Relaxed surfaces of TeSe3Pb2Sr2 (I4/mmm)

Miller indices refer to the conventional cell with roughly a = 6.3 Å, c = 12.5 Å. A slab's termination, or an adsorbate's site, needn't be the most stable one. Unless it was free, the lattice is the bulk crystal's, which may come from another functional.

A (001) slab (4 Pb, 6 Se, 4 Sr and 2 Te atoms), relaxed in r2SCAN+rVV10 with the first 8 atoms held:
16
Lattice="6.2902 0 0 0 6.2902 0 0 0 24.9815" pbc="T T F"
Te 0 0 10.974
Pb 3.145 0 10.974
Pb 0 3.145 10.974
Se 3.145 3.145 10.974
Sr 3.145 3.145 14.008
Se 3.145 0 14.128
Se 0 3.145 14.128
Sr 0 0 14.247
Sr 0 0 7.789
Se 3.145 0 7.838
Se 0 3.145 7.838
Sr 3.145 3.145 7.994
Pb 3.145 0 17.087
Pb 0 3.145 17.087
Se 0 0 17.221
Te 3.145 3.145 17.306

A (100) slab (8 Pb, 12 Se, 8 Sr and 4 Te atoms), relaxed in r2SCAN+rVV10:
32
Lattice="6.2902 0 0 0 12.6154 0 0 0 24.8354" pbc="T T F"
Te 3.145 6.308 7.457
Pb 0 0 7.833
Se 3.145 0 7.79
Sr 3.145 3.045 7.814
Se 0 3.131 7.772
Pb 0 6.308 7.831
Se 0 9.484 7.772
Sr 3.145 9.57 7.814
Pb 3.145 6.308 10.611
Pb 3.145 0 10.718
Se 0 6.308 10.72
Sr 0 3.268 10.841
Sr 0 9.348 10.841
Te 0 0 10.877
Se 3.145 3.168 10.85
Se 3.145 9.447 10.85
Sr 3.145 3.04 13.995
Se 0 3.139 13.985
Te 3.145 6.308 13.958
Se 0 9.476 13.985
Sr 3.145 9.575 13.995
Se 3.145 0 14.115
Pb 0 6.308 14.118
Pb 0 0 14.224
Pb 3.145 0 17.005
Sr 0 3.262 17.021
Se 0 6.308 17.045
Pb 3.145 6.308 17.002
Sr 0 9.353 17.021
Se 3.145 3.176 17.064
Se 3.145 9.439 17.064
Te 0 0 17.379

A (101) slab (12 Pb, 18 Se, 12 Sr and 6 Te atoms), relaxed in r2SCAN+rVV10:
48
Lattice="6.2902 0 0 0 14.0967 0 0 0 32.2878" pbc="T T F"
Te 0 0.027 7.426
Pb 3.145 0.208 7.869
Se 0 9.849 9.119
Sr 0 2.732 9.233
Se 3.145 2.713 9.173
Sr 3.145 9.888 9.288
Pb 0 12.55 10.1
Se 3.145 12.673 10.31
Se 0 5.51 10.525
Pb 3.145 5.552 10.577
Sr 0 8.297 11.813
Sr 3.145 1.215 11.885
Se 3.145 8.31 11.856
Se 0 1.447 11.982
Pb 0 4.151 13.14
Te 0 11.292 13.246
Te 3.145 4.219 13.271
Pb 3.145 11.335 13.458
Se 3.145 14.02 14.719
Sr 0 0.105 14.786
Se 0 7.138 14.764
Sr 3.145 7.15 14.787
Pb 0 9.83 15.97
Se 3.145 9.913 16.067
Se 0 2.812 16.221
Pb 3.145 2.894 16.317
Sr 0 5.574 17.501
Se 3.145 5.586 17.523
Sr 3.145 12.619 17.502
Se 0 12.801 17.569
Pb 0 1.389 18.83
Te 3.145 1.433 19.042
Te 0 8.505 19.017
Pb 3.145 8.574 19.148
Se 3.145 11.277 20.306
Se 0 4.415 20.432
Sr 0 11.51 20.402
Sr 3.145 4.427 20.475
Pb 0 7.173 21.711
Se 3.145 7.215 21.763
Se 0 0.052 21.977
Pb 3.145 0.175 22.188
Sr 0 2.836 22.999
Se 0 10.012 23.115
Sr 3.145 9.992 23.055
Se 3.145 2.875 23.169
Pb 0 12.517 24.419
Te 3.145 12.698 24.862

A (105) slab (10 Pb, 15 Se, 10 Sr and 5 Te atoms), relaxed in r2SCAN+rVV10 with the first 16 atoms held:
40
Lattice="6.2902 0 0 -3.1451 16.9435 0 0 0 28.8649" pbc="T T F"
Pb 0 5.267 12.383
Te 3.145 5.267 12.383
Se 0 12.279 12.969
Sr 3.145 12.324 13.08
Se 0 2.348 13.554
Pb 3.145 2.348 13.554
Sr 0 9.316 14.028
Se 3.145 9.36 14.14
Te 0 16.373 14.725
Pb 3.145 16.373 14.725
Se 0 6.441 15.311
Sr 3.145 6.486 15.422
Pb 0 13.454 15.896
Se 3.145 13.454 15.896
Sr 0 3.478 16.37
Se 3.145 3.522 16.481
Te -0.005 0.098 7.666
Pb 0.001 16.82 8.068
Se 0.003 14.053 8.878
Pb 3.139 14.256 8.972
Te 3.141 11.097 10.011
Pb 0.003 11.12 10.259
Sr -0.001 1.093 10.715
Se 3.145 1.08 10.689
Se 0.004 8.17 11.263
Pb 3.141 8.331 11.396
Sr 0.001 15.121 11.667
Se 3.145 15.166 11.788
Te 0.001 10.44 17.122
Pb 3.147 10.511 17.129
Se -0.001 0.625 17.62
Sr 3.145 0.683 17.649
Se 3.149 7.728 18.326
Pb -0.002 7.755 18.5
Sr 3.145 14.666 18.606
Se 0 14.688 18.76
Sr 0.001 11.87 19.98
Se 3.146 11.866 19.96
Sr 3.146 9.054 20.926
Se 0.001 9 21.138
